Relaxed structures: R-3m Bi2Se3(0001) on P-6m2 GaSe(0001)

3 cells of Bi2Se3(0001) on 4 of GaSe(0001), with [1-100] along [11-20]; the film is strained by +4.7% and +4.7% in the plane and −5.2% along its normal. The learned potential PET-MAD placed the film on the substrate, for up to three pairs of terminations. DFT then relaxed up to 6 Å on each side of the interface, with the rest of the substrate held and the rest of the film rigid, and the same atoms of each slab alone.

The slab of P-6m2 GaSe(0001) alone (32 Ga and 32 Se atoms), relaxed in r2SCAN+rVV10:
64
Lattice="7.5196 0 0 -3.7598 6.5122 0 0 0 43.2" pbc="T T F"
Se 1.879 1.089 7.189
Se 5.638 1.089 7.189
Se -0.001 4.345 7.189
Se 3.759 4.345 7.189
Ga 3.757 0.003 8.351
Ga 7.517 0.003 8.351
Ga 1.877 3.259 8.351
Ga 5.637 3.259 8.351
Ga 0.001 0 10.792
Ga 3.761 0 10.792
Ga -1.879 3.256 10.792
Ga 1.881 3.256 10.792
Se 1.88 1.085 11.953
Se 5.64 1.085 11.953
Se 0 4.341 11.953
Se 3.76 4.341 11.953
Se 0 0 15.22
Se 3.76 0 15.22
Se -1.88 3.256 15.22
Se 1.88 3.256 15.22
Ga 0 2.171 16.377
Ga 3.76 2.171 16.377
Ga -1.88 5.427 16.377
Ga 1.88 5.427 16.377
Ga 0 2.171 18.808
Ga 3.76 2.171 18.808
Ga -1.88 5.427 18.808
Ga 1.88 5.427 18.808
Se 0 0 19.965
Se 3.76 0 19.965
Se -1.88 3.256 19.965
Se 1.88 3.256 19.965
Se 1.88 1.085 23.232
Se 5.64 1.085 23.232
Se 0 4.341 23.232
Se 3.76 4.341 23.232
Ga 0 0 24.39
Ga 3.76 0 24.39
Ga -1.88 3.256 24.39
Ga 1.88 3.256 24.39
Ga 0 0 26.822
Ga 3.76 0 26.822
Ga -1.88 3.256 26.822
Ga 1.88 3.256 26.822
Se 1.88 1.085 27.981
Se 5.64 1.085 27.981
Se 0 4.341 27.981
Se 3.76 4.341 27.981
Se 0 0 31.248
Se 3.76 0 31.248
Se -1.88 3.256 31.248
Se 1.88 3.256 31.248
Ga -0.001 2.171 32.405
Ga 3.759 2.17 32.405
Ga -1.881 5.427 32.405
Ga 1.879 5.427 32.406
Ga 0.003 2.167 34.846
Ga 3.762 2.167 34.847
Ga -1.877 5.424 34.846
Ga 1.883 5.424 34.847
Se -1.878 3.253 36.01
Se 1.882 3.253 36.011
Se -3.757 6.51 36.01
Se 0.003 6.509 36.011

The strained slab of R-3m Bi2Se3(0001) alone (18 Bi and 27 Se atoms), relaxed in r2SCAN+rVV10:
45
Lattice="7.5196 0 0 -3.7598 6.5122 0 0 0 38.4" pbc="T T F"
Se 3.265 0.821 6.669
Se -0.495 2.992 6.669
Se 3.265 5.162 6.669
Bi 5.772 0.822 8.113
Bi 2.012 2.993 8.113
Bi -1.748 5.163 8.113
Se 0.758 0.821 9.969
Se 4.518 2.991 9.969
Se 0.758 5.162 9.969
Bi 3.266 0.823 11.82
Bi -0.494 2.993 11.82
Bi 3.266 5.164 11.82
Se 5.771 0.822 13.278
Se 2.011 2.992 13.278
Se -1.749 5.163 13.278
Se 0.759 0.822 15.892
Se 4.519 2.992 15.892
Se 0.759 5.163 15.892
Bi 3.268 0.823 17.348
Bi -0.491 2.993 17.348
Bi 3.268 5.164 17.348
Se 5.771 0.821 19.199
Se 2.011 2.992 19.199
Se -1.749 5.163 19.199
Bi 0.759 0.823 21.051
Bi 4.519 2.993 21.051
Bi 0.759 5.164 21.051
Se 3.264 0.822 22.509
Se -0.496 2.992 22.509
Se 3.264 5.163 22.509
Se 5.772 0.822 25.123
Se 2.013 2.992 25.123
Se -1.747 5.163 25.123
Bi 0.762 0.823 26.579
Bi 4.522 2.993 26.579
Bi 0.762 5.164 26.579
Se 3.269 0.825 28.406
Se -0.491 2.995 28.406
Se 3.269 5.166 28.406
Bi 5.775 0.828 30.272
Bi 2.015 2.998 30.272
Bi -1.744 5.169 30.272
Se 0.763 0.828 31.701
Se 4.523 2.999 31.701
Se 0.763 5.17 31.701

The interface (18 Bi, 32 Ga and 59 Se atoms), relaxed in r2SCAN+rVV10:
109
Lattice="7.5196 0 0 -3.7598 6.5122 0 0 0 71.68" pbc="T T F"
Se -0.001 0.003 7.287
Se 3.759 0.003 7.287
Se -1.881 3.259 7.287
Se 1.879 3.259 7.287
Ga -0.002 2.173 8.449
Ga 3.758 2.173 8.449
Ga -1.882 5.429 8.449
Ga 1.878 5.429 8.449
Ga 0.001 2.171 10.889
Ga 3.761 2.171 10.889
Ga -1.879 5.427 10.889
Ga 1.881 5.427 10.889
Se 0 0 12.05
Se 3.76 0 12.05
Se -1.88 3.256 12.05
Se 1.88 3.256 12.05
Se 1.88 1.085 15.317
Se 5.64 1.085 15.317
Se 0 4.341 15.317
Se 3.76 4.341 15.317
Ga 0 0 16.475
Ga 3.76 0 16.475
Ga -1.88 3.256 16.475
Ga 1.88 3.256 16.475
Ga 0 0 18.907
Ga 3.76 0 18.907
Ga -1.88 3.256 18.907
Ga 1.88 3.256 18.907
Se 1.88 1.085 20.065
Se 5.64 1.085 20.065
Se 0 4.341 20.065
Se 3.76 4.341 20.065
Se 0 0 23.332
Se 3.76 0 23.332
Se -1.88 3.256 23.332
Se 1.88 3.256 23.332
Ga 0 2.171 24.49
Ga 3.76 2.171 24.49
Ga -1.88 5.427 24.49
Ga 1.88 5.427 24.49
Ga 0 2.171 26.921
Ga 3.76 2.171 26.921
Ga -1.88 5.427 26.921
Ga 1.88 5.427 26.921
Se 0 0 28.078
Se 3.76 0 28.078
Se -1.88 3.256 28.078
Se 1.88 3.256 28.078
Se 1.88 1.085 31.345
Se 5.64 1.085 31.345
Se 0 4.341 31.345
Se 3.76 4.341 31.345
Ga 3.758 0.001 32.496
Ga 1.88 3.259 32.504
Ga 5.636 3.256 32.499
Ga -3.754 6.508 32.5
Ga 3.756 0.002 34.924
Ga 5.629 3.249 34.929
Ga 1.877 3.268 34.937
Ga -3.735 6.497 34.93
Se 1.89 1.101 36.09
Se 5.658 1.063 36.059
Se -0.022 4.346 36.078
Se 3.76 4.334 36.106
Se 4.986 1.875 39.423
Se 1.298 3.999 39.409
Se -2.522 6.141 39.399
Bi 0.007 1.834 40.852
Bi 3.76 4.009 40.87
Bi -0.004 6.176 40.852
Se 2.489 1.802 42.703
Se -1.214 4.004 42.705
Se 2.488 6.209 42.707
Bi 5.016 1.836 44.56
Bi 1.256 4.007 44.56
Bi -2.504 6.178 44.56
Se 0.001 1.835 46.019
Se 3.761 4.006 46.019
Se 0.001 6.177 46.019
Se 2.509 1.835 48.632
Se -1.251 4.006 48.632
Se 2.509 6.177 48.632
Bi 5.018 1.836 50.088
Bi 1.258 4.007 50.088
Bi -2.501 6.178 50.088
Se 0.001 1.835 51.939
Se 3.761 4.006 51.939
Se 0.001 6.176 51.939
Bi 2.509 1.836 53.791
Bi -1.251 4.007 53.791
Bi 2.509 6.178 53.791
Se 5.014 1.835 55.25
Se 1.254 4.006 55.25
Se -2.506 6.177 55.25
Se 0.003 1.835 57.863
Se 3.762 4.006 57.863
Se 0.003 6.177 57.863
Bi 2.512 1.836 59.319
Bi -1.248 4.007 59.319
Bi 2.512 6.178 59.319
Se 5.019 1.838 61.147
Se 1.259 4.009 61.147
Se -2.501 6.18 61.147
Bi 0.005 1.841 63.012
Bi 3.765 4.012 63.012
Bi 0.005 6.183 63.012
Se 2.513 1.842 64.441
Se -1.247 4.013 64.441
Se 2.513 6.183 64.441

The slab of P-6m2 GaSe(0001) alone (32 Ga and 32 Se atoms), relaxed in r2SCAN+rVV10:
64
Lattice="7.5196 0 0 -3.7598 6.5122 0 0 0 43.2" pbc="T T F"
Se -0.001 0.003 7.189
Se 3.759 0.003 7.189
Se -1.881 3.259 7.189
Se 1.879 3.259 7.189
Ga -0.002 2.173 8.351
Ga 3.758 2.173 8.351
Ga -1.882 5.429 8.351
Ga 1.878 5.429 8.351
Ga 0.001 2.171 10.791
Ga 3.761 2.171 10.791
Ga -1.879 5.427 10.791
Ga 1.881 5.427 10.791
Se 0 0 11.952
Se 3.76 0 11.952
Se -1.88 3.256 11.952
Se 1.88 3.256 11.952
Se 1.88 1.085 15.219
Se 5.64 1.085 15.219
Se 0 4.341 15.219
Se 3.76 4.341 15.219
Ga 0 0 16.377
Ga 3.76 0 16.377
Ga -1.88 3.256 16.377
Ga 1.88 3.256 16.377
Ga 0 0 18.809
Ga 3.76 0 18.809
Ga -1.88 3.256 18.809
Ga 1.88 3.256 18.809
Se 1.88 1.085 19.967
Se 5.64 1.085 19.967
Se 0 4.341 19.967
Se 3.76 4.341 19.967
Se 0 0 23.234
Se 3.76 0 23.234
Se -1.88 3.256 23.234
Se 1.88 3.256 23.234
Ga 0 2.171 24.392
Ga 3.76 2.171 24.392
Ga -1.88 5.427 24.392
Ga 1.88 5.427 24.392
Ga 0 2.171 26.823
Ga 3.76 2.171 26.823
Ga -1.88 5.427 26.823
Ga 1.88 5.427 26.823
Se 0 0 27.98
Se 3.76 0 27.98
Se -1.88 3.256 27.98
Se 1.88 3.256 27.98
Se 1.88 1.085 31.247
Se 5.64 1.085 31.247
Se 0 4.341 31.247
Se 3.76 4.341 31.247
Ga 0 0 32.403
Ga 3.76 0 32.403
Ga -1.88 3.256 32.403
Ga 1.88 3.256 32.403
Ga -1.879 3.253 34.836
Ga 1.881 3.253 34.836
Ga -3.759 6.51 34.836
Ga 0.001 6.51 34.836
Se 1.881 1.083 35.992
Se 5.641 1.083 35.992
Se 0.001 4.339 35.992
Se 3.761 4.339 35.992
